Relaxed structures: Fd-3m Fe3O4(110) on Pm-3m ScPt(110)

1 cell of Fe3O4(110) on 3 of ScPt(110), with [1-10] along [1-11]; the film is strained by −3.5% and −3.5% in the plane and +3.8% along its normal. The learned potential PET-MAD placed the film on the substrate, for up to three pairs of terminations. DFT then relaxed up to 6 Å on each side of the interface, with the rest of the substrate held and the rest of the film rigid, and the same atoms of each slab alone.

The interface (24 Fe, 32 O, 15 Pt and 15 Sc atoms), relaxed in r2SCAN+rVV10:
86
Lattice="3.2821 4.6415 0 -6.5641 4.6415 0 0 0 35.84" pbc="T T F"
Sc -3.279 4.632 6.78
Sc 0.003 4.632 6.78
Sc -3.279 9.274 6.78
Pt -1.641 2.309 7.037
Pt -4.923 6.95 7.037
Pt -1.641 6.95 7.037
Sc 0 2.311 9.126
Pt -4.927 4.631 9.081
Pt -1.644 4.631 9.081
Pt 1.637 4.631 9.081
Sc -3.282 6.952 9.126
Sc 0 6.953 9.126
Sc 0 0 11.415
Pt -1.641 2.321 11.415
Pt 1.641 2.321 11.415
Sc -3.282 4.641 11.415
Sc 0 4.641 11.415
Pt -1.641 6.962 11.415
Pt 1.655 4.563 13.61
Sc 0.023 2.313 13.737
Pt -4.899 4.558 13.678
Pt -1.685 4.569 13.688
Sc 0.016 6.811 13.721
Sc -3.32 6.943 13.672
Pt -1.769 6.822 15.708
Pt -1.506 1.777 15.752
Pt -4.901 6.76 15.754
Sc -3.226 4.304 16.01
Sc -6.396 4.545 16.661
Sc -0.251 4.588 16.65
O -2.108 4.006 17.764
Fe -1.844 2.094 18.293
Fe 1.304 2.841 18.309
O -5.407 5.596 18.281
O -0.264 5.865 18.268
Fe -1.805 7.043 18.26
O -3.471 8.094 18.361
Fe -3.761 4.739 18.543
O -1.125 1.289 19.802
O -2.66 5.822 19.786
O -4.408 3.469 19.861
O 0.512 3.542 19.874
Fe -6.172 4.612 19.921
Fe -1.031 4.74 19.854
Fe 1.483 4.718 21.318
Fe -0.289 2.311 21.361
Fe -3.579 2.951 21.425
O -1.831 3.55 21.383
O -5.27 5.738 21.366
O -0.246 5.756 21.428
Fe -3.495 6.309 21.389
O -3.545 8.142 21.444
O -1.094 1.193 22.875
O 0.551 3.506 22.858
Fe -1.027 4.645 22.885
Fe -6.03 4.669 22.934
O -4.389 3.511 22.998
O -2.685 5.777 22.982
Fe -1.913 1.772 24.445
Fe 1.369 2.933 24.445
O -1.913 3.579 24.445
Fe -3.554 4.673 24.445
O -5.195 5.768 24.445
O -0.334 5.812 24.445
Fe -1.913 6.994 24.445
O -3.492 8.176 24.445
O -4.405 3.535 25.917
O -2.702 5.812 25.917
O -1.061 1.17 26.032
O 0.518 3.535 26.032
Fe -6.015 4.673 25.975
Fe -1.092 4.673 25.975
Fe -0.272 2.353 27.504
Fe -3.554 2.933 27.504
O -1.851 3.535 27.504
Fe 1.369 4.673 27.504
O -5.257 5.812 27.504
O -0.272 5.768 27.504
Fe -3.554 6.414 27.504
O -3.554 8.22 27.504
O -1.061 1.17 28.975
O 0.518 3.535 28.975
Fe -6.015 4.673 29.033
Fe -1.092 4.673 29.033
O -4.405 3.535 29.091
O -2.702 5.812 29.091

The strained slab of Fd-3m Fe3O4(110) alone (24 Fe and 32 O atoms), relaxed in r2SCAN+rVV10:
56
Lattice="3.2821 4.6415 0 -6.5641 4.6415 0 0 0 24" pbc="T T F"
O -1.62 4.274 6.527
O -4.746 6.241 6.528
O -0.08 6.446 6.52
O -3.002 8.707 6.518
Fe -3.182 5.261 6.69
Fe -1.544 7.572 6.677
Fe -1.716 2.492 6.888
Fe 1.914 3.38 6.885
Fe -0.675 5.249 7.981
Fe -5.693 5.261 7.98
O -0.68 1.741 8.226
O -4.067 4.141 8.156
O 0.875 4.128 8.225
O -2.303 6.37 8.16
O 0.076 6.335 9.633
O -3.163 8.819 9.632
Fe 0.097 2.935 9.702
Fe -3.21 3.542 9.675
O -1.456 4.158 9.666
Fe 1.738 5.256 9.74
O -4.913 6.357 9.665
Fe -3.161 6.972 9.678
O -0.725 1.781 11.165
O 0.92 4.089 11.165
Fe -5.642 5.242 11.181
Fe -0.725 5.268 11.181
O -3.998 4.084 11.282
O -2.37 6.426 11.282
Fe -1.543 2.354 12.736
Fe 1.739 3.515 12.736
O -1.543 4.161 12.736
Fe -3.184 5.255 12.736
O -4.825 6.35 12.736
O 0.036 6.394 12.736
Fe -1.543 7.576 12.736
O -3.122 8.758 12.736
O -4.036 4.117 14.207
O -2.333 6.394 14.207
O -0.692 1.752 14.323
O 0.887 4.117 14.323
Fe -5.646 5.255 14.265
Fe -0.723 5.255 14.265
Fe 0.098 2.935 15.794
Fe -3.184 3.515 15.794
O -1.481 4.117 15.794
Fe 1.739 5.255 15.794
O 0.098 6.35 15.794
O -4.887 6.394 15.794
Fe -3.184 6.996 15.794
O -3.184 8.802 15.794
O -0.692 1.752 17.265
O 0.887 4.117 17.265
Fe -5.646 5.255 17.323
Fe -0.723 5.255 17.323
O -4.036 4.117 17.381
O -2.333 6.394 17.381

The interface (24 Fe, 32 O, 15 Pt and 15 Sc atoms), relaxed in r2SCAN+rVV10:
86
Lattice="3.2821 4.6415 0 -6.5641 4.6415 0 0 0 35.84" pbc="T T F"
Sc -3.279 4.632 6.923
Sc 0.003 4.632 6.923
Sc -3.279 9.274 6.923
Pt -1.641 2.309 7.18
Pt -4.923 6.95 7.18
Pt -1.641 6.95 7.18
Pt -4.927 4.631 9.224
Pt -1.644 4.631 9.224
Pt 1.637 4.631 9.224
Sc 0 2.311 9.269
Sc -3.282 6.952 9.269
Sc 0 6.953 9.269
Sc 0 0 11.558
Pt -1.641 2.321 11.558
Pt 1.641 2.321 11.558
Sc -3.282 4.641 11.558
Sc 0 4.641 11.558
Pt -1.641 6.962 11.558
Pt -4.928 4.561 13.802
Sc -3.228 6.896 13.779
Sc -0.031 6.855 13.816
Sc -0.039 2.222 13.853
Pt -1.614 4.491 13.869
Pt 1.678 4.5 13.915
Pt -4.825 6.736 15.749
Pt -1.897 2.204 15.9
Pt -1.599 6.402 15.898
Sc -3.427 4.43 16.425
Sc -3.324 9.09 16.553
Sc 0.117 4.102 16.656
O -1.762 8.102 17.563
O 1.828 5.045 17.888
Fe -0.021 6.579 18.011
O -3.204 5.383 18.172
Fe -4.703 6.502 18.244
O 0.23 2.909 18.255
Fe -0.764 1.694 19.526
O -0.635 5.378 19.478
Fe -2.205 8.159 19.522
O -2.358 2.859 19.568
Fe 1.018 4.274 19.646
Fe -2.358 4.718 19.692
O -5.611 5.35 19.68
O -3.963 7.637 19.706
O 0.176 2.985 21.051
O 1.83 5.329 21.137
Fe 0.155 6.406 21.117
Fe -4.787 6.486 21.117
O -1.469 7.6 21.124
O -3.165 5.316 21.248
O -0.638 5.357 22.631
O -2.355 2.921 22.691
Fe -0.592 3.496 22.669
Fe -3.966 4.061 22.653
Fe 2.603 4.748 22.702
O -5.488 5.341 22.71
Fe -2.267 6.501 22.691
O -3.951 7.541 22.691
O -3.137 5.31 24.162
Fe -4.747 6.448 24.219
Fe 0.176 6.448 24.219
O -1.434 7.587 24.162
O 0.207 2.945 24.277
O 1.786 5.31 24.277
Fe -0.644 1.807 25.748
O -2.285 2.901 25.748
Fe 0.997 4.127 25.748
Fe -2.285 4.708 25.748
O -0.582 5.31 25.748
O -5.567 5.354 25.748
O -3.988 7.587 25.748
Fe -2.285 8.189 25.748
O 0.207 2.945 27.22
O 1.786 5.31 27.22
O -3.137 5.31 27.335
Fe -4.747 6.448 27.277
Fe 0.176 6.448 27.277
O -1.434 7.587 27.335
O -2.347 2.945 28.807
Fe -0.644 3.547 28.807
Fe -3.926 4.127 28.807
Fe 2.638 4.708 28.807
O -5.505 5.31 28.807
O -0.644 5.354 28.807
Fe -2.285 6.448 28.807
O -3.926 7.543 28.807

The strained slab of Fd-3m Fe3O4(110) alone (24 Fe and 32 O atoms), relaxed in r2SCAN+rVV10:
56
Lattice="3.2821 4.6415 0 -6.5641 4.6415 0 0 0 24" pbc="T T F"
O 1.011 3.283 6.749
O -4.135 3.439 6.675
O -2.568 5.815 6.683
O -1.151 1.33 6.751
Fe -2.701 2.426 6.864
Fe -4.003 6.828 6.86
Fe -0.071 2.308 8.035
Fe 1.569 4.627 8.034
Fe -4.898 3.979 8.189
Fe -1.807 5.275 8.197
O -1.698 3.437 8.278
O -5.012 5.817 8.276
O -0.038 5.785 8.278
O -3.387 8.116 8.276
O -0.911 1.161 9.619
O 0.767 3.454 9.614
Fe -2.507 2.288 9.728
Fe -4.196 6.965 9.715
O -4.128 3.434 9.834
O -2.578 5.82 9.841
Fe -0.146 0.619 11.225
Fe 0.002 3.995 11.223
O -1.762 3.43 11.292
Fe -3.359 4.626 11.279
O -4.946 5.834 11.287
O -0.052 5.847 11.292
Fe -1.712 6.954 11.279
O -3.381 8.048 11.287
O -4.145 3.447 12.736
O -2.566 5.811 12.736
Fe -2.535 2.308 12.793
Fe -4.176 6.95 12.793
O -0.925 1.17 12.851
O 0.778 3.447 12.851
Fe -0.073 2.308 14.323
O -1.714 3.403 14.323
Fe -4.996 4.049 14.323
Fe 1.568 4.629 14.323
Fe -1.714 5.209 14.323
O -0.011 5.811 14.323
O -4.996 5.855 14.323
O -3.417 8.088 14.323
O -0.925 1.17 15.794
O 0.778 3.447 15.794
Fe -2.535 2.308 15.852
O -4.145 3.447 15.91
O -2.566 5.811 15.91
Fe -4.176 6.95 15.852
Fe -0.073 0.568 17.381
O -1.776 3.447 17.381
Fe -0.073 4.049 17.381
Fe -3.355 4.629 17.381
O -4.934 5.811 17.381
O -0.073 5.855 17.381
Fe -1.714 6.95 17.381
O -3.355 8.044 17.381

The interface (24 Fe, 32 O, 15 Pt and 15 Sc atoms), relaxed in r2SCAN+rVV10:
86
Lattice="3.2821 4.6415 0 -6.5641 4.6415 0 0 0 38.4" pbc="T T F"
Sc -3.279 4.632 7.472
Sc 0.003 4.632 7.472
Sc -3.279 9.274 7.472
Pt -1.641 2.309 7.729
Pt -4.923 6.95 7.729
Pt -1.641 6.95 7.729
Sc 0 2.311 9.818
Pt -4.927 4.631 9.773
Pt -1.644 4.631 9.773
Pt 1.637 4.631 9.773
Sc -3.282 6.952 9.818
Sc 0 6.953 9.818
Sc 0 0 12.107
Pt -1.641 2.321 12.107
Pt 1.641 2.321 12.107
Sc -3.282 4.641 12.107
Sc 0 4.641 12.107
Pt -1.641 6.962 12.107
Sc -3.184 2.287 14.363
Sc -0.006 2.285 14.449
Pt -4.921 4.554 14.373
Pt -1.64 4.685 14.363
Sc -3.368 6.95 14.375
Pt 1.622 4.577 14.496
Pt -1.607 6.919 16.293
Pt -1.576 2.319 16.501
Pt -4.989 6.848 16.546
Sc -3.27 4.626 16.691
Sc -0.001 4.659 16.996
Sc -3.264 9.09 16.993
O -0.099 5.578 18.741
Fe -1.4 6.988 18.753
O -3.014 8.347 18.787
O -4.034 3.612 20.14
Fe -4.086 7.108 20.094
Fe -5.62 4.891 20.224
O -2.451 6.059 20.164
O -0.622 1.323 20.286
Fe 0.953 5.343 20.266
O 0.975 3.527 20.35
Fe -2.355 4.249 20.464
Fe 0.129 2.437 21.725
O -4.782 5.951 21.686
Fe -1.532 7.109 21.68
O -3.089 8.244 21.693
O 0.084 5.966 21.817
O -1.448 3.563 21.899
O -0.639 1.342 23.283
Fe -2.333 2.428 23.336
O -3.975 3.535 23.284
O 0.922 3.549 23.321
Fe 2.685 4.13 23.286
Fe -0.644 4.77 23.31
Fe -3.993 5.383 23.278
O -2.235 5.971 23.32
Fe 0.161 2.432 24.833
O -1.449 3.571 24.776
O 0.13 5.935 24.776
Fe -1.48 7.074 24.833
O -4.793 5.935 24.891
O -3.09 8.212 24.891
O -0.597 1.294 26.363
O 0.982 3.527 26.363
O -4.003 3.571 26.363
Fe -2.3 4.173 26.363
Fe -5.582 4.753 26.363
Fe 0.982 5.333 26.363
O -2.3 5.979 26.363
Fe -3.941 7.074 26.363
O -4.793 5.935 27.834
O -3.09 8.212 27.834
Fe 0.161 2.432 27.892
O -1.449 3.571 27.95
O 0.13 5.935 27.95
Fe -1.48 7.074 27.892
O -0.659 1.338 29.421
Fe -2.3 2.432 29.421
O -3.941 3.527 29.421
O 0.92 3.571 29.421
Fe 2.623 4.173 29.421
Fe -0.659 4.753 29.421
Fe -3.941 5.333 29.421
O -2.238 5.935 29.421
O -1.449 3.571 30.892
Fe 0.161 2.432 30.95
O -4.793 5.935 31.008

The strained slab of Fd-3m Fe3O4(110) alone (24 Fe and 32 O atoms), relaxed in r2SCAN+rVV10:
56
Lattice="3.2821 4.6415 0 -6.5641 4.6415 0 0 0 25.6" pbc="T T F"
O 0.056 5.849 6.647
Fe -1.384 6.866 6.823
O -2.95 7.97 6.752
Fe -5.671 4.662 8.092
Fe 0.933 5.232 8.083
Fe -4.012 7.011 8.104
O -4.043 3.51 8.162
O -2.369 5.862 8.184
O -0.599 1.146 8.259
O 0.994 3.401 8.273
Fe -2.388 4.102 8.598
Fe 0.176 2.275 9.63
O -4.774 5.794 9.618
Fe -1.466 6.95 9.689
O -3.059 8.06 9.68
O 0.146 5.808 9.761
O -1.37 3.389 9.916
Fe -3.952 5.223 11.202
O -0.576 1.178 11.261
Fe -2.271 2.232 11.301
O -3.912 3.37 11.277
O 0.973 3.376 11.279
Fe 2.728 3.97 11.26
Fe -0.568 4.619 11.276
O -2.183 5.798 11.3
O -1.391 3.401 12.742
O 0.188 5.766 12.742
Fe 0.219 2.263 12.8
Fe -1.422 6.905 12.8
O -4.735 5.766 12.858
O -3.032 8.043 12.858
O -0.539 1.125 14.329
O -3.945 3.401 14.329
O 1.04 3.358 14.329
Fe -2.243 4.004 14.329
Fe -5.524 4.584 14.329
Fe 1.04 5.164 14.329
O -2.243 5.81 14.329
Fe -3.884 6.905 14.329
O -4.735 5.766 15.8
O -3.032 8.043 15.8
Fe 0.219 2.263 15.858
O -1.391 3.401 15.916
O 0.188 5.766 15.916
Fe -1.422 6.905 15.858
O -0.601 1.169 17.387
Fe -2.243 2.263 17.387
O -3.884 3.358 17.387
O 0.978 3.401 17.387
Fe 2.681 4.004 17.387
Fe -0.601 4.584 17.387
Fe -3.884 5.164 17.387
O -2.18 5.766 17.387
Fe 0.219 2.263 18.917
O -1.391 3.401 18.859
O -4.735 5.766 18.974
